Relaxed surfaces of Cs2SnTe4 (Pnma)

Miller indices refer to the conventional cell with roughly a = 12.6 Å, b = 11.9 Å, c = 7.8 Å. A slab's termination, or an adsorbate's site, needn't be the most stable one. Unless it was free, the lattice is the bulk crystal's, which may come from another functional.

A (101) slab (16 Cs, 8 Sn and 32 Te atoms), relaxed in r2SCAN+rVV10:
56
Lattice="11.8892 0 0 0 14.7873 0 0 0 29.1489" pbc="T T F"
Te 2.972 8.384 8.146
Te 2.972 1.95 8.25
Cs 0.467 13.06 8.524
Cs 5.477 13.06 8.524
Cs 0.71 5.321 9.458
Cs 5.235 5.321 9.458
Te 6.758 1.692 10.151
Te 11.076 1.692 10.151
Te 8.917 12.416 10.219
Sn 2.972 8.902 10.768
Sn 2.972 1.364 10.859
Te 8.917 5.492 10.937
Te 6.799 8.439 11.415
Te 11.035 8.439 11.415
Te 0.848 10.671 11.432
Te 5.096 10.671 11.432
Te 2.972 13.482 11.42
Sn 8.917 2.823 11.573
Sn 8.917 10.225 11.808
Te 0.831 2.524 12.291
Te 5.114 2.524 12.291
Te 2.972 6.835 12.551
Cs 6.618 13.77 13.049
Cs 11.216 13.77 13.049
Te 8.917 2.099 14.191
Cs 6.638 5.521 14.179
Cs 11.195 5.521 14.179
Te 8.917 10.913 14.512
Te 2.972 3.875 14.637
Cs 0.694 9.266 14.97
Cs 5.251 9.266 14.97
Te 2.972 12.689 14.958
Cs 0.673 1.018 16.1
Cs 5.271 1.018 16.1
Te 8.917 7.953 16.598
Te 6.776 12.263 16.858
Te 11.058 12.263 16.858
Sn 2.972 4.563 17.341
Sn 2.972 11.964 17.576
Te 8.917 1.305 17.729
Te 6.793 4.116 17.717
Te 11.041 4.116 17.717
Te 0.854 6.348 17.734
Te 5.09 6.348 17.734
Te 2.972 9.295 18.212
Sn 8.917 13.423 18.29
Sn 8.917 5.885 18.381
Te 2.972 2.372 18.93
Te 0.814 13.096 18.998
Te 5.131 13.096 18.998
Cs 6.654 9.467 19.691
Cs 11.179 9.467 19.691
Cs 6.412 1.727 20.625
Cs 11.422 1.727 20.625
Te 8.917 12.837 20.899
Te 8.917 6.403 21.003

A (100) slab (8 Cs, 4 Sn and 16 Te atoms), relaxed in r2SCAN+rVV10:
28
Lattice="7.7713 0 0 0 11.8892 0 0 0 28.3383" pbc="T T F"
Te 6.158 2.972 8.109
Cs 4.613 6.259 9.172
Cs 4.613 11.575 9.172
Te 2.817 2.972 9.733
Te 0.602 6.81 10.127
Te 0.602 11.024 10.127
Sn 0.123 2.972 10.155
Te 7.052 0.865 11.924
Te 7.052 5.079 11.924
Sn 7.738 8.917 11.881
Te 5.092 8.917 12.559
Cs 3.022 0.632 12.89
Cs 3.022 5.313 12.89
Te 1.86 8.917 13.933
Te 5.745 2.972 14.405
Cs 6.908 6.576 15.448
Cs 6.908 11.257 15.448
Te 1.206 2.972 15.779
Te 3.166 6.81 16.414
Te 3.166 11.024 16.414
Sn 3.852 2.972 16.457
Te 4.488 0.866 18.211
Te 4.488 5.079 18.211
Sn 4.008 8.917 18.183
Te 6.703 8.917 18.605
Cs 0.727 0.314 19.166
Cs 0.727 5.63 19.166
Te 2.273 8.917 20.229

A (210) slab (16 Cs, 8 Sn and 32 Te atoms), relaxed in r2SCAN+rVV10:
56
Lattice="7.7713 0 0 0 26.9013 0 0 0 26.6452" pbc="T T F"
Te 3.9 11.214 7.984
Te 7.757 24.665 7.984
Cs 4.505 3.392 8.619
Cs 7.152 16.843 8.619
Cs 0.184 10.247 8.922
Cs 3.702 23.698 8.922
Te 0.43 2.34 9.207
Te 3.455 15.79 9.207
Te 5.942 6.848 9.498
Te 5.715 20.298 9.498
Sn 3.972 13.06 9.899
Sn 7.684 26.511 9.899
Te 2.725 6.256 10.622
Te 1.16 19.707 10.622
Sn 0.041 5.881 11.236
Te 6.497 13.092 11.157
Sn 3.844 19.331 11.236
Te 5.159 26.543 11.157
Te 7.04 3.142 11.651
Te 1.885 12.554 11.747
Te 4.616 16.592 11.651
Te 2.001 26.005 11.747
Cs 4.567 9.549 11.883
Cs 7.09 22.999 11.883
Cs 3.103 2.735 12.282
Cs 0.783 16.185 12.282
Te 0.641 9.38 12.878
Te 3.244 22.831 12.878
Te 7.13 7.012 13.768
Te 4.527 20.463 13.768
Cs 6.988 0.207 14.364
Cs 4.669 13.658 14.364
Cs 3.204 6.844 14.762
Cs 0.681 20.294 14.762
Te 5.887 3.838 14.898
Te 5.77 17.289 14.898
Te 0.731 13.251 14.994
Te 3.155 26.701 14.994
Sn 7.73 10.512 15.409
Sn 3.927 23.962 15.409
Te 1.274 3.3 15.488
Te 2.612 16.751 15.488
Te 5.046 10.136 16.023
Te 6.611 23.587 16.023
Sn 3.799 3.332 16.746
Sn 0.087 16.783 16.746
Te 1.829 9.545 17.147
Te 2.057 22.995 17.147
Te 4.316 0.602 17.438
Te 7.341 14.053 17.438
Cs 7.588 6.145 17.724
Cs 4.069 19.596 17.724
Cs 3.266 13 18.026
Cs 0.619 26.451 18.026
Te 3.871 5.178 18.661
Te 0.015 18.629 18.661

A (210) slab (16 Cs, 8 Sn and 32 Te atoms), relaxed in r2SCAN+rVV10:
56
Lattice="7.7713 0 0 0 26.9013 0 0 0 26.6452" pbc="T T F"
Te 3.846 11.243 8.022
Te 0.04 24.694 8.022
Cs 4.544 3.346 8.664
Cs 7.113 16.797 8.664
Cs 0.149 10.282 8.923
Cs 3.736 23.732 8.923
Te 0.505 2.363 9.241
Te 3.381 15.814 9.241
Te 5.987 6.836 9.495
Te 5.67 20.287 9.495
Sn 3.946 13.099 9.939
Sn 7.711 26.549 9.939
Te 2.758 6.23 10.697
Te 1.127 19.681 10.697
Te 6.507 13.173 11.063
Te 5.15 26.623 11.063
Sn 0.068 5.877 11.256
Sn 3.818 19.327 11.256
Te 7.054 3.146 11.676
Te 4.603 16.596 11.676
Te 1.904 12.501 11.824
Te 1.982 25.952 11.824
Cs 4.579 9.554 11.86
Cs 7.078 23.005 11.86
Cs 3.085 2.719 12.334
Cs 0.801 16.169 12.334
Te 0.646 9.379 12.869
Te 3.239 22.83 12.869
Te 7.125 7.013 13.776
Te 4.532 20.464 13.776
Cs 6.971 0.223 14.311
Cs 4.686 13.674 14.311
Te 5.868 3.891 14.822
Cs 3.192 6.838 14.785
Te 5.789 17.342 14.822
Cs 0.694 20.289 14.785
Te 0.717 13.247 14.969
Te 3.168 26.697 14.969
Sn 7.704 10.516 15.389
Sn 3.953 23.966 15.389
Te 1.264 3.22 15.582
Te 2.621 16.67 15.582
Te 5.013 10.162 15.948
Te 6.644 23.613 15.948
Sn 3.825 3.294 16.706
Sn 0.061 16.744 16.706
Te 1.785 9.556 17.15
Te 2.101 23.007 17.15
Te 4.391 0.578 17.404
Te 7.266 14.029 17.404
Cs 7.622 6.111 17.722
Cs 4.035 19.561 17.722
Cs 3.227 13.046 17.981
Cs 0.658 26.497 17.981
Te 3.925 5.149 18.624
Te 7.732 18.6 18.624

A (011) slab (16 Cs, 8 Sn and 32 Te atoms), relaxed in r2SCAN+rVV10 with the first 20 atoms held:
56
Lattice="12.5805 0 0 0 14.2037 0 0 0 29.6519" pbc="T T F"
Te 5.369 4.665 12.609
Te 0.921 11.767 12.609
Sn 7.081 2.493 13.207
Sn 11.79 9.595 13.207
Cs 10.776 0.11 13.8
Cs 8.095 7.212 13.8
Te 11.66 6.028 14.695
Te 7.211 13.13 14.695
Te 9.124 3.51 14.763
Te 9.747 10.612 14.763
Te 2.834 3.592 14.889
Te 3.456 10.694 14.889
Te 5.369 1.073 14.957
Te 0.921 8.175 14.957
Cs 4.486 6.991 15.852
Cs 1.804 14.093 15.852
Sn 0.79 4.609 16.445
Sn 5.5 11.711 16.445
Te 11.66 2.437 17.043
Te 7.211 9.539 17.043
Te 5.885 9.33 7.74
Te 3.165 13.188 8.134
Te 3.159 6.139 8.493
Te 5.719 11.937 8.552
Cs 1.748 9.729 9.233
Cs 4.6 2.66 9.261
Sn 0.979 0.298 9.476
Sn 5.079 7.507 9.804
Te 7.071 5.509 10.519
Te 11.798 12.432 10.495
Te 7.813 1.006 11.079
Te 11.058 8.053 11.115
Cs 10.697 3.825 11.191
Cs 8.163 10.764 11.173
Te 1.561 1.66 11.79
Cs 4.42 13.059 11.938
Cs 1.801 5.901 11.973
Te 4.612 8.872 12.111
Te 10.902 12.434 17.541
Cs 8.091 1.201 17.678
Cs 10.71 8.247 17.714
Te 7.851 5.441 17.862
Cs 4.407 3.277 18.461
Cs 1.873 10.542 18.479
Te 4.767 13.252 18.537
Te 1.523 6.096 18.573
Te 0.781 1.593 19.133
Te 5.507 8.874 19.157
Sn 11.369 13.799 19.848
Sn 7.27 6.804 20.176
Cs 10.89 4.442 20.391
Cs 8.038 11.577 20.419
Te 12.009 9.369 21.1
Te 9.45 0.963 21.158
Te 9.455 8.118 21.518
Te 12.176 11.975 21.912

A (301) slab (24 Cs, 12 Sn and 48 Te atoms), relaxed in r2SCAN+rVV10 with the first 36 atoms held:
84
Lattice="11.8892 0 0 0 26.4916 0 0 0 30.5233" pbc="T T F"
Te 2.972 4.995 12.663
Te 0.827 10.083 12.713
Te 5.118 10.083 12.713
Te 8.917 13.248 13.178
Te 2.972 0.43 13.655
Te 6.771 3.596 14.12
Te 11.062 3.596 14.12
Te 8.917 8.683 14.17
Sn 2.972 3.036 14.57
Sn 2.972 16.298 14.562
Cs 0.654 21.645 14.625
Cs 5.291 21.645 14.625
Te 6.771 15.615 14.782
Te 11.062 15.615 14.782
Te 8.917 23.206 14.952
Cs 6.599 26.338 15.14
Cs 11.235 26.338 15.14
Te 2.972 13.629 15.152
Cs 0.654 6.993 15.384
Cs 5.291 6.993 15.384
Te 8.917 19.702 15.371
Te 2.972 10.124 15.571
Te 0.827 17.716 15.741
Te 5.118 17.716 15.741
Cs 6.599 11.686 15.898
Cs 11.235 11.686 15.898
Sn 8.917 3.803 15.953
Sn 8.917 17.033 15.962
Te 0.827 3.244 16.403
Te 5.118 3.244 16.403
Te 2.972 24.648 16.354
Te 8.917 6.409 16.869
Te 2.972 20.082 17.345
Te 6.771 23.248 17.811
Te 11.062 23.248 17.811
Te 8.917 1.844 17.86
Te 2.972 25.054 8.588
Te 2.972 11.852 9.155
Te 2.972 7.23 10.001
Cs 0.578 1.055 10.449
Cs 5.366 1.055 10.449
Te 6.777 10.362 10.464
Te 11.057 10.362 10.464
Sn 2.972 23.483 10.749
Sn 2.972 9.812 10.845
Te 6.794 22.689 11.068
Te 11.04 22.689 11.068
Te 2.972 20.808 11.284
Cs 6.364 6.71 11.526
Cs 11.47 6.71 11.526
Cs 0.678 13.74 11.653
Cs 5.267 13.74 11.653
Te 2.972 16.908 11.899
Te 8.917 0.226 12.011
Cs 6.263 18.75 12.172
Cs 11.571 18.75 12.172
Sn 8.917 10.639 12.269
Sn 8.917 24.013 12.302
Te 0.847 24.48 12.375
Te 5.098 24.48 12.375
Te 6.792 8.851 18.148
Te 11.042 8.851 18.148
Sn 2.972 9.318 18.222
Sn 2.972 22.691 18.255
Cs 0.318 14.581 18.351
Cs 5.626 14.581 18.351
Te 2.972 6.614 18.512
Te 8.917 16.423 18.624
Cs 6.622 19.59 18.871
Cs 11.211 19.59 18.871
Cs 0.419 0.129 18.998
Cs 5.525 0.129 18.998
Te 8.917 12.523 19.24
Te 0.849 10.642 19.455
Te 5.096 10.642 19.455
Sn 8.917 23.519 19.679
Sn 8.917 9.847 19.774
Cs 6.523 5.784 20.075
Cs 11.311 5.784 20.075
Te 0.832 22.969 20.06
Te 5.112 22.969 20.06
Te 8.917 26.101 20.522
Te 8.917 21.479 21.369
Te 8.917 8.277 21.935
